Relaxed surfaces of Fe3Te4 (R-3)

Miller indices refer to the conventional cell with roughly a = 10.1 Å, c = 11.6 Å. A slab's termination, or an adsorbate's site, needn't be the most stable one. Unless it was free, the lattice is the bulk crystal's, which may come from another functional.

A (01-12) slab (18 Fe and 24 Te atoms, net moment 46.6 μB), relaxed in r2SCAN:
42
Lattice="6.8997 0 0 0 10.0253 0 0 0 29.3404" pbc="T T F"
Te 1.227 0.164 7.308
Te 4.536 1.414 7.581
Fe 3.27 9.531 8.773
Fe 2.389 1.799 8.927
Te 2.221 7.192 9.175
Te 5.481 8.293 9.355
Fe 0.93 9.426 9.816
Fe 4.916 0.814 10.145
Te 0.342 1.987 10.433
Te 3.795 3.292 10.476
Fe 3.455 8.457 11.114
Fe 2.614 0.804 11.246
Te 0.866 5.069 11.829
Te 1.14 8.744 12.339
Te 4.506 6.439 12.457
Te 4.768 0.075 12.637
Fe 3.06 4.251 12.967
Fe 2.095 6.493 13.647
Te 2.066 1.942 13.854
Te 5.36 3.329 14
Fe 1.012 4.378 14.339
Fe 4.353 5.647 15.001
Te 0.004 6.697 15.34
Te 3.298 8.084 15.486
Fe 3.27 3.532 15.694
Fe 2.304 5.774 16.373
Te 0.597 9.95 16.704
Te 0.858 3.586 16.883
Te 4.225 1.281 17.002
Te 4.498 4.956 17.511
Fe 2.75 9.221 18.094
Fe 1.91 1.568 18.227
Te 1.57 6.733 18.864
Te 5.023 8.038 18.908
Fe 0.449 9.211 19.195
Fe 4.435 0.599 19.524
Te 6.783 1.732 19.985
Te 3.143 2.833 20.165
Fe 2.976 8.226 20.413
Fe 2.094 0.494 20.568
Te 0.828 8.611 21.76
Te 4.138 9.862 22.033
